Relaxed structures: F-43m InAs(100) on F-43m ScNiSb(100)

2 cells of InAs(100) on 2 of ScNiSb(100), with [001] along [001]; the film is strained by −0.4% and −0.4% in the plane and +0.5% along its normal. The learned potential PET-MAD placed the film on the substrate, for up to three pairs of terminations. DFT then relaxed up to 6 Å on each side of the interface, with the rest of the substrate held and the rest of the film rigid, and the same atoms of each slab alone.

The interface (16 As, 16 In, 16 Ni, 16 Sb and 16 Sc atoms), relaxed in r2SCAN+rVV10:
80
Lattice="4.2891 4.2891 0 -4.2891 4.2891 0 0 0 60.48" pbc="T T F"
Ni 0.002 6.431 6.778
Sb -0.002 0.063 7.892
Sb -0.002 4.222 7.897
Sc -2.136 2.144 8.023
Sc 2.133 2.144 8.022
Ni -2.144 4.288 9.508
Ni 2.146 4.287 9.508
Sb -2.142 2.142 11.009
Sb 2.139 2.143 11.009
Sc 0 4.291 10.978
Sc 0.001 8.575 10.977
Ni 0 2.145 12.495
Ni 0 6.434 12.495
Sb 0 0 14.011
Sc -2.145 2.145 14.011
Sc 2.145 2.145 14.011
Sb 0 4.289 14.011
Ni -2.145 4.289 15.527
Ni 2.145 4.289 15.527
Sc 0 0 17.044
Sb -2.145 2.145 17.044
Sb 2.145 2.145 17.044
Sc 0 4.289 17.044
Ni 0 2.145 18.56
Ni 0 6.434 18.56
Sb 0 0 20.077
Sc -2.145 2.145 20.077
Sc 2.145 2.145 20.077
Sb 0 4.289 20.077
Ni -2.145 4.289 21.593
Ni 2.145 4.289 21.593
Sc 0 0 23.11
Sb -2.145 2.145 23.11
Sb 2.145 2.145 23.11
Sc 0 4.289 23.11
Ni 0 2.145 24.626
Ni 0 6.434 24.626
Sb -0.002 0.006 26.134
Sb -0.002 4.286 26.134
Sc -2.14 6.435 26.13
Sc 2.137 6.435 26.13
Ni -2.147 4.291 27.65
Ni 2.142 4.291 27.65
Sc -0.004 0.006 29.166
Sb -2.108 2.147 29.158
Sb 2.1 2.147 29.158
Sc -0.004 4.29 29.167
Ni -0.004 2.149 30.568
In -0.006 6.437 31.269
As -0.006 0.337 32.092
As -0.006 3.959 32.092
In -2.151 4.293 33.631
In 2.138 4.293 33.631
As -2.136 6.438 35.162
As 2.123 6.438 35.162
In -0.007 2.149 36.691
In -0.007 6.438 36.691
As -0.007 4.294 38.22
As 4.283 4.294 38.22
In -2.151 4.294 39.75
In 2.138 4.294 39.75
As 2.138 2.149 41.28
As 2.138 6.438 41.28
In -0.007 2.149 42.809
In -0.007 6.438 42.809
As -0.007 4.294 44.339
As 4.283 4.294 44.339
In -2.151 4.294 45.869
In 2.138 4.294 45.869
As 2.138 2.149 47.398
As 2.138 6.438 47.398
In -0.007 2.149 48.928
In -0.007 6.438 48.928
As -0.013 0.013 50.445
As -0.011 4.287 50.444
In -2.156 4.29 51.988
In 2.131 4.294 51.991
As -1.802 6.436 53.595
As 1.79 6.44 53.601
In -0.005 2.146 53.717

The strained slab of F-43m InAs(100) alone (16 As and 16 In atoms), relaxed in r2SCAN+rVV10:
32
Lattice="4.2891 4.2891 0 -4.2891 4.2891 0 0 0 35.84" pbc="T T F"
In -0.009 6.446 6.903
As -0.009 0.346 7.113
As -0.009 3.967 7.113
In -2.153 4.3 8.737
In 2.136 4.3 8.737
As 2.14 2.156 10.279
As 2.132 6.445 10.279
In -0.008 2.156 11.802
In -0.008 6.445 11.802
As -0.008 0.011 13.332
As -0.008 4.301 13.332
In -2.153 4.301 14.861
In 2.136 4.301 14.861
As -2.153 2.156 16.391
As 2.136 2.156 16.391
In -0.008 2.156 17.921
In -0.008 6.445 17.921
As -0.008 0.011 19.45
As -0.008 4.301 19.45
In -2.153 4.301 20.98
In 2.136 4.301 20.98
As -2.153 2.156 22.51
As 2.136 2.156 22.51
In -0.008 2.156 24.039
In -0.008 6.445 24.039
As -0.015 0.02 25.556
As -0.012 4.294 25.555
In -2.157 4.296 27.099
In 2.13 4.301 27.103
As -1.803 6.442 28.707
As 1.788 6.447 28.712
In -0.006 2.153 28.828

The interface (16 As, 16 In, 16 Ni, 16 Sb and 16 Sc atoms), relaxed in r2SCAN+rVV10:
80
Lattice="4.2891 4.2891 0 -4.2891 4.2891 0 0 0 64" pbc="T T F"
Ni 0.002 6.431 7.593
Sb -0.002 0.063 8.707
Sb -0.002 4.222 8.712
Sc -2.136 2.144 8.837
Sc 2.133 2.144 8.837
Ni -2.144 4.288 10.323
Ni 2.146 4.287 10.323
Sb -2.142 2.142 11.824
Sb 2.139 2.143 11.824
Sc 0 4.291 11.792
Sc 0.001 8.575 11.792
Ni 0 2.145 13.309
Ni 0 6.434 13.309
Sb 0 0 14.826
Sc -2.145 2.145 14.826
Sc 2.145 2.145 14.826
Sb 0 4.289 14.826
Ni -2.145 4.289 16.342
Ni 2.145 4.289 16.342
Sc 0 0 17.858
Sb -2.145 2.145 17.858
Sb 2.145 2.145 17.858
Sc 0 4.289 17.858
Ni 0 2.145 19.375
Ni 0 6.434 19.375
Sb 0 0 20.891
Sc -2.145 2.145 20.891
Sc 2.145 2.145 20.891
Sb 0 4.289 20.891
Ni -2.145 4.289 22.408
Ni 2.145 4.289 22.408
Sc 0 0 23.924
Sb -2.145 2.145 23.924
Sb 2.145 2.145 23.924
Sc 0 4.289 23.924
Ni 0 2.145 25.441
Ni 0 6.434 25.441
Sc -2.128 6.434 26.947
Sc 2.125 6.434 26.946
Sb -0.002 0.015 26.958
Sb -0.002 4.275 26.958
Ni -2.147 4.29 28.479
Ni 2.142 4.29 28.478
Sb -2.051 2.146 29.963
Sb 2.044 2.146 29.965
Sc -0.004 4.304 29.999
Sc -0.004 8.566 29.999
Ni -0.005 2.146 31.294
As -0.004 6.435 31.651
In -0.01 0.429 33.138
In -0.01 3.862 33.137
As -2.155 4.29 34.659
As 2.134 4.29 34.659
In -2.136 6.434 36.189
In 2.112 6.435 36.189
As -0.013 2.146 37.719
As -0.012 6.435 37.719
In -0.013 4.29 39.249
In 4.277 4.29 39.249
As -2.157 4.29 40.779
As 2.132 4.29 40.779
In 2.132 2.146 42.309
In 2.132 6.435 42.309
As -0.013 2.146 43.838
As -0.012 6.435 43.838
In -0.013 4.29 45.368
In 4.277 4.29 45.368
As -2.157 4.29 46.897
As 2.132 4.29 46.897
In 2.132 2.146 48.427
In 2.132 6.435 48.427
As -0.013 2.146 49.957
As -0.012 6.435 49.957
In -0.014 4.315 51.475
In -0.015 8.555 51.478
As -2.156 4.295 53.032
As 2.129 4.296 53.031
In -1.653 2.153 54.486
In 1.625 2.155 54.482
As -0.012 2.095 56.41

The strained slab of F-43m InAs(100) alone (16 As and 16 In atoms), relaxed in r2SCAN+rVV10:
32
Lattice="4.2891 4.2891 0 -4.2891 4.2891 0 0 0 38.4" pbc="T T F"
As -0.011 6.436 6.619
In -0.025 4.799 8.533
In -0.025 8.068 8.538
As -2.168 4.291 10.007
As 2.119 4.289 10.006
In 2.107 2.146 11.556
In 2.138 6.435 11.555
As -0.022 2.143 13.082
As -0.022 6.432 13.082
In -0.022 4.287 14.611
In 4.267 4.287 14.611
As -2.166 4.287 16.141
As 2.123 4.287 16.141
In 2.123 2.143 17.671
In 2.123 6.432 17.671
As -0.022 2.143 19.2
As -0.022 6.432 19.2
In -0.022 4.287 20.73
In 4.267 4.287 20.73
As -2.166 4.287 22.26
As 2.123 4.287 22.26
In 2.123 2.143 23.789
In 2.123 6.432 23.789
As -0.022 2.143 25.319
As -0.022 6.432 25.319
In -0.024 4.312 26.837
In -0.024 8.552 26.84
As -2.166 4.292 28.394
As 2.119 4.293 28.394
In -1.662 2.15 29.849
In 1.615 2.152 29.844
As -0.021 2.092 31.772
